Relaxed surfaces of V2C (P-3m1)

Miller indices refer to the conventional cell with roughly a = 2.9 Å, c = 4.5 Å. A slab's termination, or an adsorbate's site, needn't be the most stable one. Unless it was free, the lattice is the bulk crystal's, which may come from another functional.

A (0001) slab with O added as an adsorbate (C6OV12), relaxed in RPBE with the first 9 atoms held:
19
Lattice="0 5.0342 0 -4.3598 2.5171 0 0 0 21.41" pbc="T T F"
V -1.453 0.839 6.069
V -2.907 3.356 6.069
V 0 3.356 6.069
C 0 0 7.151
C -1.453 2.517 7.151
C -2.907 5.034 7.151
V -2.907 1.678 8.302
V 0 1.678 8.302
V -1.453 4.195 8.302
V -1.452 0.838 10.562
V -2.905 3.356 10.624
V -4.359 5.872 10.624
C 0 0 11.723
C -1.452 2.515 11.723
C -2.904 5.035 11.723
V -2.823 1.63 12.852
V -0.082 1.629 12.852
V -1.452 4.29 12.852
O -1.452 0.838 13.993

A (0001) slab with O added as an adsorbate (C6OV12), relaxed in RPBE with the first 9 atoms held:
19
Lattice="0 5.0342 0 -4.3598 2.5171 0 0 0 21.41" pbc="T T F"
V -1.453 0.839 6.069
V -2.907 3.356 6.069
V 0 3.356 6.069
C 0 0 7.151
C -1.453 2.517 7.151
C -2.907 5.034 7.151
V -2.907 1.678 8.302
V 0 1.678 8.302
V -1.453 4.195 8.302
V -1.502 0.867 10.607
V 0 3.3 10.607
V -2.858 3.384 10.607
C 0 0 11.567
C -1.453 2.517 11.825
C -2.907 5.034 11.825
V 0 1.557 12.851
V -3.011 1.739 12.851
V -1.348 4.256 12.851
O 0 0 14.045
